Relaxed point defects in HfLi2Cl6 (P-31m)

Each is one defect in a periodic cell, named by the atoms that it adds and removes. Nearby atoms may have rearranged, and its site needn't be the most stable one. Unless it was free, the lattice is the bulk crystal's, which may come from another functional.

S in place of one Cl atom (Cl35Hf6Li12S, charge +1), relaxed in r2SCAN+rVV10:
54
Lattice="9.3187 5.3802 0 0 10.7604 0 0 0 11.3718" pbc="T T T"
Hf 3.132 5.383 0.002
Hf 6.336 10.764 0.272
S 2.357 10.715 1.051
Cl 2.093 3.659 1.42
Cl 5.135 5.408 1.43
Cl 2.105 7.119 1.428
Cl 8.437 7.082 1.443
Cl 8.435 14.433 1.41
Cl 8.333 10.762 1.485
Cl 5.313 8.997 1.592
Cl 5.338 12.573 1.574
Li 3.144 1.837 2.588
Li 3.163 8.874 2.807
Li 6.317 3.651 2.887
Li 6.286 7.11 2.868
Li 0.118 3.53 2.964
Li 0.115 7.23 2.951
Cl 1.085 9.072 4.247
Cl 1.147 1.68 4.288
Cl 4.131 3.623 4.338
Cl 1.116 5.375 4.314
Cl 7.343 5.388 4.296
Cl 4.16 7.141 4.327
Cl 7.281 8.995 4.365
Cl 4.252 10.803 4.363
Cl 7.302 12.494 4.377
Hf 3.122 5.439 5.711
Hf 6.303 10.738 5.748
Hf 9.304 16.085 5.742
Li 3.167 12.544 5.856
Cl 2.188 3.637 7.086
Cl 5.14 5.418 7.099
Cl 2.034 7.106 7.089
Cl 8.348 7.134 7.06
Cl 2.003 10.77 7.113
Cl 8.301 14.377 7.075
Cl 5.171 9.046 7.155
Cl 8.25 10.724 7.195
Cl 5.222 12.445 7.157
Li 2.972 8.867 8.438
Li 0.177 3.547 8.495
Li 6.154 7.189 8.509
Li 6.01 3.611 8.565
Li 9.216 12.473 8.68
Cl 0.929 1.752 9.932
Cl 7.229 5.386 9.95
Cl 0.91 8.968 9.896
Cl 4.059 3.648 10.029
Cl 1.063 5.367 10.02
Cl 4.067 7.19 10.006
Cl 7.004 9.099 10.062
Cl 7.008 12.464 10.057
Cl 3.638 10.815 10.793
Hf 9.263 5.403 11.242

S in place of one Cl atom (Cl35Hf6Li12S, charge +3), loosely relaxed in r2SCAN+rVV10:
54
Lattice="9.3187 5.3802 0 0 10.7604 0 0 0 11.3718" pbc="T T T"
Hf 3.142 5.444 0.075
Hf 6.469 10.734 0.278
Cl 8.983 6.814 1.359
Cl 5.157 9.067 1.434
Cl 5.158 12.453 1.415
Cl 8.266 14.197 1.44
Cl 5.174 5.438 1.497
Cl 2.144 7.236 1.496
Cl 2.133 3.749 1.57
Cl 8.386 10.699 1.554
Li 3.228 2.065 2.925
Li 6.173 3.664 2.99
Li 6.085 7.183 2.997
Li 0.161 7.157 3.06
Li 3.181 8.8 3.146
Li 0.147 3.609 3.212
Cl 1.003 9.096 4.218
Cl 7.356 5.473 4.283
Cl 7.237 8.976 4.332
Cl 4.194 10.806 4.316
Cl 7.222 12.501 4.318
Cl 1.135 1.742 4.412
Cl 1.138 5.402 4.41
Cl 4.162 3.616 4.463
Cl 4.173 7.133 4.46
Hf 6.261 10.749 5.704
Hf 3.12 5.422 5.845
Hf 9.28 16.077 5.762
Li 3.112 12.527 5.967
Cl 2.029 10.626 7.053
Cl 8.243 10.786 7.103
Cl 8.251 14.378 7.106
Cl 2.173 3.631 7.203
Cl 5.157 5.404 7.183
Cl 1.995 7.095 7.157
Cl 5.212 9.045 7.155
Cl 5.183 12.406 7.155
Cl 8.444 7.122 7.253
Li 3.092 8.776 8.366
Li 0.047 3.853 8.468
Li 6.161 7.247 8.471
Li 5.912 3.503 8.55
Li 9.2 12.472 8.583
Cl 0.988 1.47 9.676
Cl 7.169 5.325 10.003
Cl 4.124 7.174 10.037
Cl 1.003 8.819 9.968
Cl 3.783 10.817 10.041
Cl 7.066 12.429 10.028
Cl 4.033 3.669 10.123
Cl 1.066 5.374 10.113
Cl 7.156 9.035 10.083
S 2.294 11.683 11.134
Hf 9.067 15.734 11.264

S in place of one Cl atom (Cl35Hf6Li12S, atomic moments summing to 0.6 μB), loosely relaxed in r2SCAN+rVV10:
54
Lattice="9.3187 5.3802 0 0 10.7604 0 0 0 11.3718" pbc="T T T"
Hf 3.137 5.363 0.007
Hf 6.219 10.733 0.053
Cl 2.064 3.665 1.429
Cl 2.107 7.106 1.423
S 2.041 10.713 1.431
Cl 8.251 10.757 1.447
Cl 8.316 14.393 1.408
Cl 5.113 5.369 1.466
Cl 8.33 7.095 1.462
Cl 5.286 8.978 1.513
Cl 5.284 12.516 1.487
Li 3.125 1.828 2.57
Li 0.022 7.191 2.804
Li 3.145 8.902 2.759
Li 6.276 14.342 2.845
Li 0.014 3.622 2.856
Li 6.253 7.137 2.865
Cl 1.077 1.728 4.33
Cl 1.107 5.418 4.323
Cl 7.303 5.372 4.314
Cl 4.152 7.141 4.33
Cl 1.029 9.047 4.269
Cl 4.085 3.619 4.356
Cl 7.257 9.003 4.353
Cl 4.239 10.805 4.37
Cl 7.266 12.498 4.353
Hf 3.095 5.46 5.74
Hf 9.294 16.09 5.737
Hf 6.295 10.747 5.758
Li 3.14 12.57 5.87
Cl 2.139 3.666 7.109
Cl 5.128 5.383 7.109
Cl 8.332 7.12 7.091
Cl 2.114 7.167 7.131
Cl 2.002 10.782 7.103
Cl 8.314 14.37 7.101
Cl 5.216 9.036 7.154
Cl 8.275 10.75 7.16
Cl 5.223 12.456 7.153
Li 0.083 3.53 8.617
Li 6.211 7.144 8.573
Li 0 7.154 8.642
Li 6.084 3.592 8.667
Li 3.143 9.089 8.68
Cl 1 1.71 10.007
Cl 4.065 3.623 10.045
Cl 1.094 5.38 10.008
Cl 7.242 5.362 9.975
Cl 4.122 7.14 10.025
Cl 0.979 9.004 9.964
Cl 7.209 9.009 10.024
Cl 7.184 12.479 10.016
Cl 4.127 10.761 10.224
Hf 9.299 5.403 11.343

S in place of one Cl atom (Cl35Hf6Li12S, charge +2, atomic moments summing to 0.7 μB), loosely relaxed in r2SCAN+rVV10:
54
Lattice="9.3187 5.3802 0 0 10.7604 0 0 0 11.3718" pbc="T T T"
Hf 3.135 5.415 0.008
Hf 6.487 10.757 0.306
S 2.339 10.955 0.848
Cl 2.133 3.625 1.441
Cl 5.146 5.412 1.432
Cl 8.467 7.051 1.434
Cl 8.447 14.429 1.384
Cl 2.173 7.216 1.454
Cl 5.247 9.071 1.547
Cl 8.453 10.745 1.516
Cl 5.357 12.557 1.529
Li 3.307 1.975 2.811
Li 6.288 7.128 2.858
Li 6.352 14.418 2.864
Li 0.161 7.234 2.975
Li 0.155 3.5 3.053
Li 3.248 8.799 3.157
Cl 1.17 1.655 4.289
Cl 1.148 5.365 4.301
Cl 7.351 5.381 4.282
Cl 7.273 8.988 4.335
Cl 1.085 9.06 4.261
Cl 4.239 10.804 4.345
Cl 4.181 3.594 4.387
Cl 4.239 7.07 4.385
Cl 7.3 12.484 4.363
Hf 3.11 5.395 5.745
Hf 6.323 10.731 5.734
Hf 9.283 16.079 5.756
Li 3.141 12.513 5.907
Cl 8.332 7.131 7.045
Cl 2.159 3.618 7.105
Cl 5.125 5.377 7.12
Cl 2.005 7.085 7.073
Cl 5.163 9.04 7.124
Cl 1.987 10.756 7.132
Cl 8.281 14.361 7.077
Cl 8.257 10.712 7.178
Cl 5.208 12.403 7.159
Li 2.978 8.829 8.324
Li 6.134 7.213 8.396
Li 5.93 3.533 8.528
Li 0.125 3.605 8.532
Li 9.228 12.481 8.626
Cl 0.814 1.74 9.917
Cl 7.072 5.377 9.899
Cl 0.886 8.992 9.911
Cl 4.02 3.644 10.042
Cl 4.054 7.205 9.989
Cl 1.057 5.397 10.052
Cl 7.021 9.082 10.069
Cl 7.035 12.459 10.05
Cl 3.565 10.869 10.668
Hf 9.055 5.383 11.124
